Relaxed surfaces of Zr2GeTe (P63/mmc)

Miller indices refer to the conventional cell with roughly a = 3.9 Å, c = 13.7 Å. A slab's termination, or an adsorbate's site, needn't be the most stable one. Unless it was free, the lattice is the bulk crystal's, which may come from another functional.

A (10-12) slab (8 Ge, 8 Te and 16 Zr atoms), relaxed in r2SCAN+rVV10 with the first 14 atoms held:
32
Lattice="3.9384 0 0 0 15.0122 0 0 0 27.4179" pbc="T T F"
Te 1.969 5.318 11.683
Zr 0 3.076 11.816
Ge 1.969 1.307 12.19
Ge 0 8.813 12.19
Zr 0 14.55 12.564
Te 1.969 12.308 12.696
Zr 0 6.527 13.577
Zr 1.969 9.549 13.841
Te 0 3.768 14.722
Zr 1.969 1.526 14.854
Ge 1.969 7.263 15.228
Ge 0 14.769 15.228
Zr 1.969 13 15.602
Te 0 10.758 15.734
Zr 0 9.293 8.153
Te 0 6.527 8.417
Ge 0 2.65 8.938
Zr 1.969 4.404 9.058
Ge 1.969 10.709 9.068
Zr 1.969 0.963 9.636
Te 0 13.843 9.621
Zr 1.969 8.073 10.38
Zr 0 11.119 10.818
Zr 1.969 4.957 16.6
Zr 0 8.003 17.038
Zr 0 0.101 17.782
Te 1.969 2.233 17.797
Ge 0 5.367 18.35
Zr 0 11.672 18.36
Ge 1.969 13.426 18.48
Te 1.969 9.549 19.001
Zr 1.969 6.783 19.265

A (10-13) slab (16 Ge, 16 Te and 32 Zr atoms), relaxed in r2SCAN+rVV10:
64
Lattice="7.8768 0 0 1.9692 16.8384 0 0 0 25.8351" pbc="T T F"
Ge 1.969 16.65 7.526
Te 1.983 3.334 8.488
Te 5.895 3.334 8.498
Ge 1.966 7.307 8.614
Ge 5.911 7.304 8.593
Zr 1.968 14.301 8.668
Zr 5.908 14.46 8.66
Te 1.97 11.363 8.884
Te 5.906 11.438 8.899
Zr 7.878 5.467 9.042
Zr 3.947 9.042 9.032
Zr 7.869 9.046 9.036
Zr 3.938 5.484 9.066
Zr 1.915 0.415 9.267
Zr 5.961 0.414 9.269
Ge 3.937 14.776 10.282
Ge 7.878 14.775 10.284
Zr 3.951 12.239 11.114
Zr 7.865 12.237 11.112
Te 3.938 1.276 11.314
Te 7.877 1.261 11.336
Zr 1.967 7.148 11.449
Zr 5.911 7.162 11.431
Zr 1.976 3.549 11.456
Zr 5.903 3.54 11.473
Ge 3.942 5.339 11.703
Ge 7.874 5.331 11.682
Te 3.937 9.342 11.811
Te 7.879 9.343 11.816
Zr 1.97 15.19 11.999
Zr 5.907 15.199 11.992
Ge 1.969 12.681 12.914
Ge 5.908 12.706 12.921
Zr 1.97 10.187 13.843
Zr 5.907 10.197 13.836
Te 3.94 16.044 14.024
Te 7.874 16.044 14.02
Ge 1.965 3.209 14.132
Ge 5.91 3.217 14.153
Zr 3.941 1.4 14.386
Zr 7.873 1.386 14.404
Zr 3.932 4.999 14.379
Zr 7.882 5.008 14.362
Te 1.97 7.272 14.521
Te 5.907 7.287 14.5
Zr 3.926 13.147 14.721
Zr 7.889 13.149 14.723
Ge 3.94 10.61 15.553
Ge 7.876 10.611 15.551
Zr 3.993 8.133 16.568
Zr 7.823 8.134 16.566
Zr 1.969 3.064 16.769
Zr 5.907 3.081 16.793
Zr 3.93 16.345 16.803
Zr 7.885 16.341 16.799
Te 1.97 13.948 16.936
Te 5.907 14.023 16.952
Ge 3.941 1.241 17.221
Ge 7.873 1.243 17.243
Zr 1.969 10.927 17.175
Zr 5.908 11.086 17.168
Te 3.925 5.214 17.347
Te 7.89 5.214 17.337
Ge 5.908 8.736 18.309

A (10-11) slab (8 Ge, 8 Te and 16 Zr atoms), relaxed in r2SCAN+rVV10 with the first 15 atoms held:
32
Lattice="3.9384 0 0 1.9692 13.801 0 0 0 29.3934" pbc="T T F"
Zr 3.938 13.196 11.979
Ge 3.938 4.793 12.182
Zr 1.969 10.191 12.385
Zr 1.969 3.15 12.936
Te 3.938 0.992 13.559
Ge 3.938 11.272 13.834
Te 1.969 7.752 14.11
Zr 3.938 5.593 14.733
Zr 1.969 12.353 15.284
Ge 1.969 3.95 15.487
Zr 3.938 9.348 15.69
Zr 3.938 2.307 16.241
Te 1.969 0.149 16.864
Ge 1.969 10.429 17.139
Te 3.938 6.909 17.415
Te 1.969 9.397 7.538
Zr 3.938 7.306 8.439
Ge 1.969 5.515 8.698
Zr 3.938 10.794 9.321
Zr 3.938 3.959 9.735
Te 1.969 1.837 10.211
Ge 1.969 12.244 10.398
Te 3.938 8.531 10.969
Zr 1.969 6.403 11.405
Zr 1.969 4.757 17.939
Zr 3.938 11.503 18.801
Zr 1.969 8.541 18.921
Ge 3.938 3.302 18.978
Zr 1.969 1.563 19.253
Te 1.969 13.413 20.345
Ge 3.938 9.165 20.603
Zr 1.969 10.755 21.215

A (20-25) slab (16 Ge, 16 Te and 32 Zr atoms), relaxed in r2SCAN+rVV10 with the first 25 atoms held:
64
Lattice="3.9384 0 0 1.9692 31.7201 0 0 0 27.0564" pbc="T T F"
Ge 1.969 0.137 11.371
Te 3.938 27.815 11.491
Zr 1.969 30.06 11.574
Zr 1.969 21.977 11.814
Ge 3.938 7.608 12.09
Zr 3.938 24.959 12.367
Zr 3.938 16.876 12.606
Te 1.969 19.121 12.689
Ge 1.969 15.08 12.809
Te 1.969 11.038 12.929
Zr 3.938 13.283 13.012
Zr 3.938 5.201 13.252
Ge 3.938 22.551 13.528
Zr 1.969 8.182 13.805
Zr 1.969 0.1 14.044
Te 3.938 2.344 14.127
Ge 1.969 30.023 14.247
Te 1.969 25.982 14.367
Zr 3.938 28.227 14.45
Zr 3.938 20.144 14.69
Ge 1.969 5.775 14.966
Zr 1.969 23.126 15.243
Zr 1.969 15.043 15.482
Te 3.938 17.288 15.565
Ge 3.938 13.246 15.685
Te 3.938 5.644 8.144
Zr 3.938 8.431 8.131
Ge 3.938 1.701 8.244
Te 1.969 29.484 8.529
Zr 1.969 3.45 8.584
Zr 3.938 31.662 8.788
Zr 3.938 24.051 9.073
Ge 1.969 9.783 9.153
Te 3.938 21.031 9.608
Zr 1.969 26.698 9.596
Ge 3.938 16.922 9.727
Zr 1.969 18.708 9.938
Te 3.938 12.951 10.013
Zr 1.969 7.03 10.228
Zr 1.969 15.108 10.222
Ge 1.969 24.344 10.726
Zr 3.938 10.057 10.931
Zr 3.938 1.944 11.117
Te 1.969 4.179 11.29
Te 3.938 9.183 15.766
Zr 1.969 11.424 15.931
Zr 1.969 3.331 16.116
Ge 1.969 20.688 16.37
Zr 3.938 6.326 16.838
Zr 1.969 30.044 16.83
Te 1.969 0.466 17.039
Zr 1.969 26.498 17.095
Ge 3.938 28.263 17.343
Te 3.938 24.225 17.393
Zr 1.969 18.311 17.675
Ge 3.938 3.575 17.898
Zr 3.938 21.325 17.942
Zr 3.938 13.358 18.268
Zr 3.938 9.865 18.478
Te 1.969 15.489 18.522
Ge 1.969 11.6 18.804
Zr 1.969 4.902 18.943
Te 1.969 7.682 18.914
Ge 3.938 19.117 19.267

A (20-23) slab (14 Ge, 14 Te and 28 Zr atoms), relaxed in r2SCAN+rVV10 with the first 24 atoms held:
56
Lattice="3.9384 0 0 1.9692 28.6362 0 0 0 27.8464" pbc="T T F"
Zr 3.938 15.797 12.013
Te 1.969 6.524 12.117
Ge 3.938 10.053 12.25
Zr 1.969 25.887 12.221
Zr 3.938 22.855 12.278
Te 1.969 13.581 12.382
Zr 3.938 4.308 12.487
Ge 1.969 2.589 13.046
Zr 3.938 0.87 13.606
Te 3.938 20.233 13.71
Zr 1.969 10.959 13.814
Ge 1.969 23.761 13.843
Zr 3.938 7.927 13.871
Te 3.938 27.29 13.975
Zr 1.969 18.017 14.079
Ge 3.938 16.298 14.639
Zr 1.969 14.578 15.198
Te 3.938 5.305 15.303
Ge 1.969 8.834 15.435
Zr 3.938 24.668 15.407
Zr 1.969 21.636 15.464
Te 3.938 12.363 15.568
Zr 1.969 3.089 15.672
Ge 3.938 1.37 16.232
Zr 3.938 10.174 8.191
Te 3.938 7.429 8.724
Ge 1.969 11.694 8.963
Zr 1.969 5.368 9.592
Ge 3.938 3.605 9.672
Zr 1.969 23.822 9.736
Te 1.969 21.152 10.404
Zr 1.969 1.984 10.538
Zr 1.969 9.153 10.494
Ge 3.938 25.265 10.55
Zr 3.938 12.137 10.699
Te 1.969 28.491 10.752
Ge 1.969 17.354 11.184
Zr 3.938 19.096 11.179
Zr 3.938 28.306 16.811
Te 1.969 19.059 16.916
Zr 1.969 6.672 17.049
Te 1.969 26.136 17.018
Zr 3.938 16.937 17.119
Ge 3.938 22.412 17.143
Zr 3.938 9.759 17.152
Ge 1.969 15.314 18.004
Zr 3.938 13.558 18.073
Zr 1.969 23.706 18.409
Te 1.969 4.038 18.534
Ge 3.938 7.268 18.745
Zr 3.938 1.888 18.767
Te 1.969 11.504 18.936
Zr 1.969 8.778 19.496
Ge 1.969 0.223 19.608
Zr 1.969 27.048 19.671
Te 3.938 24.878 20.345

A (11-26) slab (14 Ge, 14 Te and 28 Zr atoms), relaxed in r2SCAN+rVV10:
56
Lattice="6.8215 0 0 0 17.8447 0 0 0 25.3301" pbc="T T F"
Ge 6.669 4.871 7.53
Te 5.605 8.897 8.083
Te 4.568 17.661 8.103
Zr 5.562 2.578 8.278
Zr 4.696 11.67 8.355
Zr 4.632 5.997 8.639
Ge 0.289 12.651 8.565
Ge 3.296 3.701 8.797
Zr 5.63 14.826 8.786
Zr 2.419 1.284 9.624
Te 2.215 7.548 9.555
Zr 0.962 10.258 9.567
Te 1.187 16.416 9.567
Zr 1.103 4.765 9.867
Zr 2.297 13.678 9.982
Ge 0.097 2.371 10.51
Ge 3.312 11.294 10.533
Zr 5.705 0.027 10.895
Zr 4.512 8.959 10.873
Te 5.689 6.204 11.244
Zr 5.74 12.446 11.163
Te 4.551 15.145 11.333
Zr 4.555 3.432 11.352
Ge 3.473 1.074 12.006
Ge 6.747 10.029 11.966
Zr 1.204 7.682 12.388
Zr 2.19 16.613 12.385
Te 2.292 4.909 12.665
Te 1.117 13.831 12.665
Zr 1.204 2.136 12.942
Zr 2.19 11.049 12.945
Ge 3.473 8.743 13.324
Ge 6.747 17.633 13.364
Zr 4.555 6.385 13.978
Te 4.551 12.517 13.997
Te 5.689 3.613 14.086
Zr 5.74 15.216 14.167
Zr 5.705 9.791 14.435
Zr 4.512 0.859 14.457
Ge 0.097 7.446 14.82
Ge 3.312 16.368 14.797
Zr 2.297 13.984 15.348
Zr 1.103 5.052 15.463
Zr 2.419 8.533 15.706
Te 2.215 2.269 15.775
Te 1.187 11.246 15.764
Zr 0.962 17.403 15.763
Ge 3.296 6.117 16.534
Zr 5.63 12.836 16.544
Zr 4.632 3.82 16.691
Ge 0.289 15.011 16.765
Zr 4.696 15.992 16.975
Zr 5.562 7.24 17.053
Te 5.605 0.921 17.247
Te 4.568 10 17.227
Ge 6.669 4.946 17.8

A (11-28) slab (18 Ge, 18 Te and 36 Zr atoms), relaxed in r2SCAN+rVV10:
72
Lattice="6.8215 0 0 0 20.6642 0 0 0 25.6003" pbc="T T F"
Te 1.276 3.625 7.518
Ge 3.345 8.785 7.534
Te 5.546 13.958 7.518
Ge 3.476 19.117 7.534
Zr 2.473 0.813 7.887
Zr 4.349 11.145 7.887
Zr 2.187 6.388 8.054
Zr 4.634 16.72 8.054
Ge 6.73 7.367 8.72
Ge 0.092 17.699 8.72
Te 4.745 2.16 8.821
Te 2.077 12.493 8.821
Zr 1.244 9.636 9.031
Zr 5.577 19.969 9.031
Zr 5.931 4.874 9.206
Zr 0.89 15.206 9.206
Zr 4.571 8.261 10.004
Zr 2.251 18.593 10.004
Ge 3.561 5.774 10.182
Ge 3.26 16.107 10.182
Te 1.094 0.621 10.292
Zr 2.371 3.396 10.338
Te 5.727 10.953 10.292
Zr 4.451 13.728 10.338
Zr 1.226 6.76 11.21
Zr 5.595 17.092 11.21
Ge 0.116 4.299 11.543
Ge 6.705 14.631 11.543
Te 2.337 9.493 11.641
Te 4.484 19.825 11.641
Zr 5.649 1.93 11.692
Zr 1.173 12.262 11.692
Zr 4.619 5.24 12.533
Zr 2.202 15.572 12.533
Ge 3.411 2.826 12.8
Te 5.762 7.992 12.8
Ge 3.411 13.158 12.8
Te 1.06 18.324 12.8
Zr 2.202 0.412 13.067
Zr 4.619 10.744 13.067
Zr 1.173 3.722 13.908
Zr 5.649 14.054 13.908
Te 2.337 6.491 13.96
Te 4.484 16.823 13.96
Ge 6.705 1.352 14.057
Ge 0.116 11.685 14.057
Zr 1.226 9.224 14.39
Zr 5.595 19.556 14.39
Zr 4.451 2.255 15.262
Te 5.727 5.031 15.308
Zr 2.371 12.588 15.262
Te 1.094 15.363 15.308
Ge 3.561 10.209 15.418
Ge 3.26 20.542 15.418
Zr 4.571 7.723 15.596
Zr 2.251 18.055 15.596
Zr 0.89 0.778 16.395
Zr 5.931 11.11 16.395
Zr 1.244 6.347 16.569
Zr 5.577 16.68 16.569
Te 2.077 3.491 16.779
Te 4.745 13.823 16.779
Ge 6.73 8.617 16.88
Ge 0.092 18.949 16.88
Zr 2.187 9.596 17.546
Zr 4.634 19.928 17.546
Zr 4.349 4.839 17.713
Zr 2.473 15.171 17.713
Te 5.546 2.026 18.082
Ge 3.345 7.199 18.066
Te 1.276 12.358 18.082
Ge 3.476 17.531 18.066

A (10-14) slab (10 Ge, 10 Te and 20 Zr atoms), relaxed in r2SCAN+rVV10:
40
Lattice="3.9384 0 0 0 19.1041 0 0 0 26.1418" pbc="T T F"
Te 0 0.577 7.4
Ge 0 4.58 8.042
Zr 1.969 2.696 8.142
Ge 0 14.101 8.07
Zr 0 16.694 8.057
Zr 1.969 6.244 8.732
Te 0 8.601 8.891
Zr 0 11.6 9.008
Zr 1.969 14.412 9.988
Te 1.969 17.356 9.959
Zr 0 0.475 10.391
Ge 1.969 2.236 10.698
Ge 1.969 11.797 10.682
Zr 0 4.062 10.86
Zr 1.969 9.174 11.205
Te 1.969 6.196 11.532
Te 0 14.946 12.265
Zr 0 11.975 12.448
Zr 1.969 17.097 12.899
Ge 0 9.361 13.071
Ge 0 18.913 13.071
Zr 1.969 1.625 13.243
Zr 0 6.747 13.694
Te 0 3.776 13.877
Te 1.969 12.526 14.609
Zr 1.969 9.548 14.937
Zr 0 14.66 15.282
Ge 1.969 16.486 15.444
Ge 1.969 6.925 15.46
Zr 0 18.247 15.75
Te 1.969 1.366 16.183
Zr 1.969 4.31 16.153
Zr 0 7.122 17.133
Te 0 10.121 17.251
Zr 1.969 12.478 17.41
Zr 1.969 16.026 18
Zr 0 2.028 18.085
Ge 0 4.622 18.071
Ge 0 14.142 18.1
Te 0 18.145 18.742

A (11-24) slab (14 Ge, 14 Te and 28 Zr atoms), relaxed in r2SCAN+rVV10:
56
Lattice="6.8215 0 0 0 15.5202 0 0 0 26.6073" pbc="T T F"
Zr 1.969 4.387 7.818
Zr 4.853 12.147 7.818
Ge 6.715 5.817 8.038
Ge 0.106 13.577 8.038
Te 1.053 1.778 8.122
Te 5.768 9.538 8.122
Zr 4.631 6.952 9.168
Zr 2.191 14.712 9.168
Zr 5.819 3.527 9.337
Zr 1.003 11.287 9.337
Te 4.556 0.896 9.757
Te 2.265 8.656 9.757
Ge 3.47 4.725 9.884
Ge 3.351 12.485 9.884
Zr 1.157 5.971 10.572
Zr 5.664 13.731 10.572
Zr 2.291 2.55 10.822
Zr 4.53 10.31 10.822
Te 5.726 7.642 11.644
Te 1.096 15.402 11.644
Ge 0.053 3.781 11.709
Ge 6.769 11.542 11.709
Zr 4.534 5.005 12.272
Zr 2.287 12.765 12.272
Zr 5.625 1.556 12.498
Zr 1.196 9.316 12.498
Ge 3.411 2.763 13.304
Te 2.284 6.643 13.304
Ge 3.411 10.523 13.304
Te 4.537 14.403 13.304
Zr 1.196 3.97 14.109
Zr 5.625 11.73 14.109
Zr 2.287 0.521 14.335
Zr 4.534 8.282 14.335
Ge 6.769 1.745 14.899
Ge 0.053 9.505 14.899
Te 5.726 5.645 14.963
Te 1.096 13.405 14.963
Zr 4.53 2.977 15.785
Zr 2.291 10.737 15.785
Zr 1.157 7.316 16.036
Zr 5.664 15.076 16.036
Ge 3.351 0.802 16.723
Ge 3.47 8.562 16.723
Te 2.265 4.63 16.85
Te 4.556 12.391 16.85
Zr 1.003 1.999 17.27
Zr 5.819 9.759 17.27
Zr 4.631 6.334 17.44
Zr 2.191 14.094 17.44
Te 5.768 3.748 18.485
Te 1.053 11.509 18.485
Ge 6.715 7.47 18.569
Ge 0.106 15.23 18.569
Zr 4.853 1.139 18.79
Zr 1.969 8.9 18.79
